Relaxed structures from a DFT study of Co on Si's site in SiC (P63mc); 4H polytype, on the hexagonal site of Si

They can include metastable forms, forms that only their symmetry keeps from distorting, and reference structures, such as a clean host or a free molecule. Many lattices were held, and may come from another functional. Learned potentials proposed many of the starting structures, and made any amorphous part.

A supercell with the defect (80 C, 1 Co and 79 Si atoms, charge -1, net moment 4 μB), relaxed in HSE06:
160
Lattice="-6.1558 10.6622 0 7.6948 -2.6655 -10.0772 -12.3116 -5.3311 0" pbc="T T T"
Si -1.542 2.667 -10.071
C -6.156 -5.33 -8.19
C -3.077 -5.33 -8.189
C -7.695 -2.665 -8.189
C -4.616 -2.663 -8.19
C -1.539 -2.665 -8.188
C 1.54 -2.665 -8.187
C 4.616 -2.666 -8.192
C -9.234 0.001 -8.188
C -6.159 0.002 -8.192
C -3.076 0.003 -8.192
C 0.002 0 -8.186
C 3.076 0.001 -8.192
C -10.774 2.667 -8.187
C -7.697 2.664 -8.19
C -4.625 2.661 -8.175
C -1.527 2.661 -8.172
C 1.542 2.665 -8.186
C -6.153 5.332 -8.191
C -3.077 5.34 -8.175
C 0 5.332 -8.187
Si -4.617 -6.218 -7.553
Si -6.156 -3.553 -7.556
Si -3.079 -3.554 -7.554
Si 0 -3.556 -7.558
Si -7.695 -0.888 -7.558
Si -4.618 -0.882 -7.565
Si -1.541 -0.888 -7.558
Si 1.538 -0.89 -7.558
Si 4.613 -0.891 -7.564
Si -9.235 1.778 -7.557
Si -6.159 1.777 -7.554
Si -3.078 1.78 -7.558
Si 0.003 1.775 -7.551
Si 3.079 1.776 -7.558
Si -7.692 4.441 -7.561
Si -4.615 4.441 -7.558
Si -1.541 4.441 -7.557
Si 1.538 4.442 -7.558
Si -3.079 7.109 -7.553
Si -0.002 7.109 -7.557
C -7.707 -6.223 -5.679
C -9.235 -3.554 -5.662
C -6.159 -3.552 -5.668
C -3.081 -3.553 -5.663
C -10.773 -0.888 -5.661
C -7.697 -0.888 -5.663
C -4.62 -0.877 -5.68
C -1.543 -0.888 -5.662
C 1.534 -0.889 -5.662
C -12.314 1.779 -5.661
C -9.236 1.778 -5.662
C -6.16 1.777 -5.66
C -3.078 1.779 -5.661
C 0.002 1.775 -5.656
C -10.775 4.445 -5.662
C -7.69 4.44 -5.672
C -4.617 4.442 -5.661
C -1.538 4.444 -5.659
C -6.158 7.107 -5.662
C -3.081 7.11 -5.658
Si -6.166 -5.332 -5.034
Si -10.771 -2.665 -5.036
Si -7.692 -2.666 -5.036
Si -4.62 -2.655 -5.037
Si -1.544 -2.667 -5.036
Si -12.311 0.003 -5.038
Si -9.233 0.002 -5.038
Si -6.155 0.001 -5.038
Si -3.082 0.002 -5.039
Si -0.003 -0.001 -5.037
Si 3.076 -0.001 -5.039
Si -10.773 2.673 -5.035
Si -7.695 2.669 -5.036
Si -4.618 2.666 -5.04
Si -1.538 2.667 -5.038
Si -9.232 5.332 -5.024
Si -6.155 5.33 -5.037
Si -3.078 5.332 -5.039
Si -4.62 7.997 -5.037
Si -1.542 8.001 -5.037
C -4.628 -2.574 -3.189
C -12.401 5.293 -3.189
C -9.145 5.282 -3.17
C -9.256 -5.33 -3.15
C -10.775 -2.665 -3.147
C -7.7 -2.664 -3.149
C -12.309 0.001 -3.148
C -9.235 0.001 -3.148
C -6.164 0.009 -3.149
C -3.074 0.008 -3.15
C -0.008 -0.001 -3.147
C -13.857 2.655 -3.148
C -10.773 2.668 -3.147
C -7.688 2.654 -3.147
C -4.615 2.664 -3.149
C -1.536 2.669 -3.148
C -6.135 5.331 -3.148
C -3.073 5.328 -3.148
C -7.695 7.995 -3.148
C -4.619 7.995 -3.148
Si -10.781 -4.444 -2.52
Si -7.697 -4.45 -2.526
Si -12.31 -1.774 -2.52
Si -9.232 -1.777 -2.52
Si -6.15 -1.776 -2.525
Si -3.091 -1.782 -2.527
Si -13.849 0.888 -2.521
Si -10.771 0.895 -2.52
Si -7.693 0.889 -2.52
Si -4.618 0.886 -2.523
Si -1.541 0.891 -2.521
Si -15.391 3.555 -2.523
Si -12.315 3.569 -2.526
Si -9.225 3.56 -2.521
Si -6.154 3.554 -2.522
Si -3.077 3.553 -2.521
Co -10.769 6.217 -2.521
Si -7.689 6.21 -2.521
Si -4.609 6.218 -2.52
Si -6.161 8.883 -2.519
C -10.774 -4.443 -0.623
C -12.31 -1.776 -0.623
C -9.232 -1.778 -0.623
C -6.151 -1.778 -0.624
C -13.848 0.888 -0.623
C -10.77 0.889 -0.623
C -7.692 0.887 -0.622
C -4.616 0.888 -0.624
C -1.538 0.889 -0.623
C -15.39 3.554 -0.626
C -12.312 3.553 -0.624
C -9.227 3.552 -0.621
C -6.153 3.554 -0.624
C -3.076 3.554 -0.624
C -13.85 6.217 -0.624
C -7.688 6.217 -0.62
C -4.612 6.219 -0.622
C -9.233 8.885 -0.625
C -6.155 8.885 -0.622
C -10.762 6.214 -0.523
Si -10.771 -2.666 -0.001
Si -7.689 -2.67 -0.008
Si -12.309 0.001 -0.002
Si -9.233 -0.001 -0.002
Si -6.155 -0.007 -0.003
Si -3.079 -0.006 -0.006
Si -0.001 -0.001 -0.001
Si -13.849 2.668 -0.006
Si -10.771 2.67 -0.007
Si -7.696 2.665 -0.002
Si -4.618 2.664 -0.005
Si -1.538 2.665 -0.002
Si -15.386 5.331 -0.004
Si -12.3 5.333 0
Si -6.156 5.331 -0.002
Si -3.076 5.331 -0.002
Si -10.768 7.982 0.001
Si -7.698 7.993 -0.005
Si -4.617 7.996 -0.003

A supercell with the defect (80 C, 1 Co and 79 Si atoms, charge -1, net moment 2 μB), relaxed in HSE06:
160
Lattice="-6.1558 10.6622 0 7.6948 -2.6655 -10.0772 -12.3116 -5.3311 0" pbc="T T T"
Si -4.604 2.67 -10.071
Si -1.553 2.677 -10.067
Si -3.073 5.302 -10.074
C -6.157 -5.331 -8.191
C -3.077 -5.33 -8.191
C -7.695 -2.666 -8.189
C -4.616 -2.663 -8.192
C -1.536 -2.663 -8.193
C 1.54 -2.666 -8.19
C 4.616 -2.667 -8.192
C -9.235 0.001 -8.186
C -6.161 0 -8.19
C -3.076 0.003 -8.192
C 0.001 0.001 -8.188
C 3.075 0.001 -8.193
C -10.774 2.667 -8.187
C -7.698 2.663 -8.189
C -4.63 2.657 -8.168
C -1.525 2.66 -8.167
C 1.541 2.665 -8.185
C -6.153 5.331 -8.192
C -3.076 5.34 -8.172
C 0.001 5.332 -8.186
Si -4.619 -6.217 -7.554
Si -6.156 -3.555 -7.557
Si -3.075 -3.552 -7.565
Si 0.001 -3.556 -7.561
Si -7.696 -0.89 -7.557
Si -4.618 -0.882 -7.566
Si -1.54 -0.886 -7.561
Si 1.537 -0.891 -7.56
Si 4.612 -0.892 -7.563
Si -9.236 1.779 -7.556
Si -6.16 1.775 -7.551
Si -3.079 1.781 -7.557
Si 3.078 1.776 -7.557
Si -7.692 4.441 -7.564
Si -4.615 4.439 -7.557
Si -1.541 4.441 -7.554
Si 1.537 4.443 -7.557
Si -3.078 7.107 -7.553
Si -0.002 7.109 -7.557
Si 0.002 1.776 -7.549
C -7.707 -6.224 -5.681
C -9.234 -3.555 -5.662
C -6.157 -3.554 -5.668
C -3.073 -3.548 -5.678
C -10.774 -0.888 -5.66
C -7.697 -0.89 -5.661
C -4.618 -0.879 -5.68
C -1.54 -0.886 -5.664
C 1.534 -0.89 -5.664
C -12.313 1.78 -5.66
C -9.238 1.779 -5.66
C -6.163 1.775 -5.655
C -3.078 1.778 -5.659
C 0.004 1.776 -5.654
C -10.776 4.449 -5.663
C -7.691 4.441 -5.675
C -4.618 4.442 -5.659
C -1.538 4.444 -5.657
C -6.156 7.108 -5.665
C -3.081 7.109 -5.658
Si -4.612 -2.662 -5.053
Si -6.168 -5.333 -5.021
Si -10.769 -2.665 -5.036
Si -7.69 -2.669 -5.036
Si -1.538 -2.664 -5.041
Si -12.311 0.005 -5.037
Si -9.233 0.003 -5.038
Si -6.155 -0.003 -5.041
Si -3.08 0.002 -5.039
Si -0.001 0 -5.037
Si 3.077 -0.003 -5.038
Si -10.775 2.677 -5.034
Si -7.698 2.671 -5.039
Si -4.619 2.665 -5.039
Si -1.537 2.667 -5.038
Si -9.231 5.342 -5.044
Si -6.156 5.331 -5.038
Si -3.078 5.332 -5.038
Si -4.618 7.997 -5.038
Si -1.543 8.002 -5.036
C -4.584 -2.603 -3.202
C -6.154 -0.004 -3.151
C -12.408 5.284 -3.184
C -9.154 5.333 -3.189
C -7.681 8.003 -3.152
C -9.26 -5.332 -3.149
C -10.772 -2.664 -3.147
C -7.697 -2.672 -3.149
C -12.308 0.002 -3.148
C -9.234 0.001 -3.148
C -3.071 0.009 -3.149
C -0.006 0.002 -3.147
C -13.861 2.649 -3.147
C -10.778 2.674 -3.146
C -7.695 2.67 -3.149
C -4.618 2.662 -3.148
C -1.536 2.669 -3.147
C -6.138 5.333 -3.148
C -3.075 5.325 -3.147
C -4.617 7.995 -3.148
Si -7.697 -4.463 -2.525
Si -10.779 -4.443 -2.52
Si -12.308 -1.773 -2.52
Si -9.228 -1.778 -2.52
Si -6.146 -1.803 -2.52
Si -3.069 -1.78 -2.525
Si -13.852 0.885 -2.52
Si -10.771 0.899 -2.52
Si -7.695 0.888 -2.518
Si -4.613 0.884 -2.521
Si -1.539 0.892 -2.52
Si -15.39 3.554 -2.523
Si -12.328 3.573 -2.523
Si -9.246 3.578 -2.513
Si -6.154 3.559 -2.52
Si -3.078 3.552 -2.521
Co -10.785 6.213 -2.514
Si -7.683 6.228 -2.518
Si -4.609 6.219 -2.519
Si -6.152 8.888 -2.519
C -10.774 -4.442 -0.623
C -12.31 -1.776 -0.624
C -9.23 -1.777 -0.624
C -6.148 -1.784 -0.625
C -13.85 0.887 -0.623
C -10.77 0.891 -0.624
C -7.691 0.888 -0.624
C -4.615 0.886 -0.625
C -1.539 0.888 -0.623
C -15.391 3.553 -0.624
C -12.316 3.552 -0.621
C -9.231 3.559 -0.62
C -6.155 3.555 -0.624
C -3.078 3.553 -0.624
C -13.853 6.215 -0.622
C -7.69 6.22 -0.62
C -4.614 6.219 -0.621
C -9.232 8.882 -0.625
C -6.154 8.886 -0.621
C -10.772 6.209 -0.511
Si -10.771 -2.666 -0.004
Si -7.689 -2.674 -0.008
Si -12.311 0.001 -0.004
Si -9.232 0 -0.005
Si -6.153 -0.01 -0.006
Si -3.079 -0.009 -0.005
Si -0.001 0 -0.001
Si -13.85 2.668 -0.004
Si -10.775 2.673 -0.007
Si -7.698 2.668 -0.004
Si -4.619 2.663 -0.004
Si -1.539 2.664 -0.002
Si -15.387 5.33 -0.003
Si -6.158 5.332 -0.001
Si -3.077 5.33 -0.002
Si -7.698 7.994 -0.003
Si -4.616 7.997 -0.001
